Relaxed point defects in ZrRh3Ge2 (P63/mmc)

Each is one defect in a periodic cell, named by the atoms that it adds and removes. Nearby atoms may have rearranged, and its site needn't be the most stable one. Unless it was free, the lattice is the bulk crystal's, which may come from another functional.

One Zr vacancy (Ge28Rh42Zr13), relaxed in r2SCAN:
83
Lattice="-2.1259 -11.0464 0 10.6294 3.6821 0 -4.2518 -7.3643 11.7199" pbc="T T T"
Rh -2.129 -11.053 0.037
Ge 2.126 -6.138 1.064
Ge 4.266 -2.477 1.055
Ge 8.518 -2.431 1.069
Ge 6.349 1.227 1.071
Ge -0.091 -9.872 1.216
Ge 6.463 -6.184 1.217
Ge -0.006 -2.357 1.2
Rh 2.071 -8.614 1.482
Rh 6.31 -8.621 1.461
Rh 0.014 -4.856 1.477
Rh 4.29 -4.944 1.476
Rh 8.506 -4.838 1.455
Rh 2.182 -1.27 1.454
Rh 6.38 -1.227 1.472
Zr 4.224 -7.392 2.932
Zr -0.013 -7.326 2.932
Zr 2.167 -3.688 2.919
Zr 6.396 -3.672 2.942
Zr 4.247 -0.027 2.932
Zr 8.488 0.011 2.932
Rh 0.055 -12.309 4.399
Rh 2.073 -8.61 4.391
Rh 6.314 -8.628 4.4
Rh -2.126 -8.52 4.403
Rh 0.013 -4.854 4.384
Rh 4.295 -4.943 4.384
Rh 6.377 -1.231 4.393
Ge -0.089 -9.868 4.65
Ge 0 -2.354 4.641
Ge 6.46 -6.188 4.662
Ge 4.224 -9.821 4.794
Ge -2.112 -6.114 4.808
Ge 2.127 -6.135 4.783
Ge 4.262 -2.477 4.807
Rh -2.132 -11.041 5.825
Rh 2.14 -11.051 5.874
Rh 4.221 -7.373 5.865
Rh 0.002 -7.32 5.865
Rh -2.133 -3.704 5.873
Rh 2.163 -3.704 5.864
Rh 6.367 -3.67 5.891
Ge 0.006 -12.271 6.928
Ge 4.251 -12.28 6.95
Ge -2.137 -8.583 6.933
Ge 2.12 -8.591 6.932
Ge 6.376 -8.597 6.928
Ge 0.002 -4.903 6.927
Ge 4.261 -4.911 6.931
Rh -2.117 -13.502 7.284
Rh -0.004 -9.808 7.29
Rh 4.251 -9.819 7.346
Rh 2.127 -6.136 7.35
Rh 6.372 -6.145 7.321
Rh -2.125 -6.136 7.375
Rh 4.25 -2.454 7.376
Zr -2.125 -11.045 8.715
Zr -4.247 -14.724 8.795
Zr 2.119 -11.05 8.792
Zr -0.009 -7.36 8.787
Zr 4.26 -7.361 8.787
Zr 2.127 -3.682 8.789
Zr 6.378 -3.688 8.87
Rh -2.125 -13.503 10.198
Rh 0.001 -9.818 10.208
Rh 4.254 -9.819 10.238
Rh 2.128 -6.137 10.24
Rh 2.118 -13.506 10.293
Rh -4.243 -9.82 10.262
Rh -2.129 -6.129 10.293
Ge 4.247 -12.27 10.648
Ge -2.119 -8.596 10.645
Ge 2.127 -8.591 10.637
Ge -2.132 -15.956 10.657
Ge -4.242 -12.265 10.651
Ge -0.002 -12.276 10.65
Ge 4.251 -4.916 10.653
Rh -4.236 -14.686 11.716
Rh -0.047 -14.737 11.716
Rh -2.095 -11.075 11.697
Rh 2.111 -11.029 11.71
Rh 0.015 -7.369 11.709
Rh 4.255 -7.375 11.71

One Rh vacancy (Ge28Rh41Zr14), relaxed in r2SCAN:
83
Lattice="-2.1259 -11.0464 0 10.6294 3.6821 0 -4.2518 -7.3643 11.7199" pbc="T T T"
Rh -0.002 -7.354 0.001
Rh 4.243 -7.371 0.002
Rh 2.136 -3.687 0
Rh 6.367 -3.677 0
Rh 8.506 -0.01 -0.001
Ge -0.042 -9.84 1.07
Ge 6.416 -6.161 1.072
Ge 2.126 -6.137 1.08
Ge 4.273 -2.474 1.067
Ge 0.003 -2.409 1.069
Ge 8.509 -2.429 1.068
Ge 6.352 1.219 1.067
Rh 2.106 -8.593 1.478
Rh 6.353 -8.61 1.459
Rh 0.008 -4.892 1.478
Rh 4.262 -4.926 1.48
Rh 8.5 -4.878 1.461
Rh 2.156 -1.24 1.458
Rh 6.378 -1.226 1.479
Zr -2.126 -11.048 2.858
Zr 2.113 -11.044 2.923
Zr -0.009 -7.371 2.922
Zr 4.26 -7.371 2.923
Zr 2.125 -3.672 2.921
Zr 6.381 -3.694 2.93
Zr 8.512 0.011 2.923
Rh 0.006 -12.277 4.393
Rh -2.128 -8.586 4.394
Rh 2.12 -8.592 4.386
Rh 6.374 -8.593 4.393
Rh 0 -4.905 4.387
Rh 4.255 -4.914 4.388
Rh 6.376 -1.228 4.387
Ge -0.008 -9.823 4.781
Ge 4.25 -9.82 4.774
Ge -2.127 -6.134 4.77
Ge 2.125 -6.137 4.775
Ge 6.384 -6.142 4.776
Ge 4.253 -2.457 4.77
Ge 0.001 -2.447 4.782
Rh -2.123 -11.048 5.841
Rh 2.125 -11.043 5.861
Rh 0.002 -7.359 5.86
Rh 4.25 -7.369 5.86
Rh -2.126 -3.682 5.86
Rh 2.126 -3.686 5.859
Rh 6.374 -3.681 5.879
Ge -0.001 -12.272 6.95
Ge 4.25 -12.282 6.938
Ge -2.132 -8.586 6.944
Ge 2.127 -8.592 6.945
Ge 0.002 -4.909 6.946
Ge 4.26 -4.906 6.939
Ge 6.378 -8.595 6.95
Rh -2.125 -13.501 7.333
Rh -0.003 -9.815 7.331
Rh 4.252 -9.823 7.333
Rh -2.122 -6.136 7.327
Rh 2.132 -6.137 7.334
Rh 6.38 -6.143 7.325
Rh 4.246 -2.451 7.327
Zr -4.26 -14.739 8.796
Zr 2.127 -11.056 8.799
Zr -2.129 -11.034 8.79
Zr -0.008 -7.357 8.797
Zr 4.261 -7.358 8.798
Zr 2.139 -3.684 8.797
Zr 6.378 -3.68 8.862
Rh -2.126 -13.502 10.241
Rh -0.01 -9.802 10.24
Rh 4.243 -9.836 10.242
Rh 2.146 -6.135 10.242
Rh 2.096 -13.488 10.262
Rh -4.248 -9.85 10.259
Rh -2.101 -6.118 10.261
Ge -2.164 -8.567 10.648
Ge 2.126 -8.592 10.64
Ge 4.294 -4.888 10.65
Ge -2.1 -15.948 10.653
Ge -4.257 -12.3 10.652
Ge -0.021 -12.255 10.652
Ge 4.249 -12.32 10.651
Rh 0.008 -7.357 11.718

One Ge vacancy (Ge27Rh42Zr14), relaxed in r2SCAN:
83
Lattice="-2.1259 -11.0464 0 10.6294 3.6821 0 -4.2518 -7.3643 11.7199" pbc="T T T"
Rh -0.002 -7.37 0.004
Rh 4.249 -7.365 0.006
Rh 8.498 -7.359 0.012
Rh 2.126 -3.689 0.011
Rh 6.375 -3.68 0.003
Rh 4.26 0.003 0.01
Rh 8.508 0.005 0.002
Ge 0.001 -9.818 1.089
Ge 2.124 -6.138 1.085
Ge 6.377 -6.138 1.075
Ge -0.002 -2.453 1.099
Ge 4.254 -2.456 1.1
Ge 8.502 -2.453 1.071
Ge 6.376 1.227 1.082
Rh 2.125 -8.589 1.483
Rh 6.374 -8.593 1.482
Rh -0.003 -4.911 1.48
Rh 4.254 -4.912 1.481
Rh 8.502 -4.907 1.485
Rh 2.126 -1.226 1.469
Rh 6.379 -1.228 1.48
Zr 2.112 -11.036 2.95
Zr 2.126 -3.683 2.942
Zr 8.501 -0.019 2.95
Zr -2.127 -11.029 2.955
Zr -0.015 -7.369 2.956
Zr 4.268 -7.356 2.953
Zr 6.394 -3.691 2.956
Rh 0.014 -12.27 4.388
Rh -2.126 -8.592 4.376
Rh 2.121 -8.6 4.39
Rh 6.372 -8.583 4.39
Rh -0.01 -4.899 4.393
Rh 4.248 -4.923 4.393
Rh 6.388 -1.228 4.389
Ge 4.251 -9.819 4.782
Ge 2.111 -6.143 4.778
Ge 4.265 -2.465 4.78
Ge 0.001 -2.438 4.781
Ge -0.052 -9.788 4.871
Ge -2.126 -6.198 4.87
Ge 6.431 -6.107 4.871
Rh -2.122 -11.076 5.88
Rh 2.134 -11.047 5.853
Rh 6.373 -11.039 5.853
Rh 4.247 -7.371 5.854
Rh 0.025 -7.348 5.881
Rh 2.126 -3.68 5.867
Rh 6.35 -3.669 5.881
Ge -0.02 -12.265 6.945
Ge 0.002 -4.93 6.948
Ge 4.269 -4.895 6.948
Ge 4.247 -12.28 6.959
Ge 2.122 -8.583 6.96
Ge 6.386 -8.592 6.96
Rh -2.131 -13.525 7.339
Rh 4.251 -9.819 7.334
Rh 2.149 -6.127 7.337
Rh 4.233 -2.437 7.339
Rh -0.024 -9.8 7.375
Rh -2.13 -6.167 7.373
Rh 6.406 -6.125 7.374
Zr -2.125 -10.996 8.748
Zr -0.043 -7.387 8.749
Zr -4.252 -14.769 8.767
Zr -0.001 -14.728 8.791
Zr 2.09 -11.026 8.767
Zr 4.287 -7.343 8.766
Zr 6.42 -3.707 8.75
Rh -2.127 -13.503 10.245
Rh 2.125 -13.5 10.245
Rh 4.252 -9.818 10.244
Rh 2.128 -6.136 10.243
Rh -4.243 -9.814 10.261
Rh -0.005 -9.814 10.261
Rh -2.126 -6.145 10.259
Ge -2.125 -15.958 10.644
Ge -4.248 -12.278 10.636
Ge -0.003 -12.273 10.642
Ge 4.246 -12.273 10.64
Ge -2.125 -8.592 10.627
Ge 2.13 -8.586 10.636
Ge 4.253 -4.907 10.643
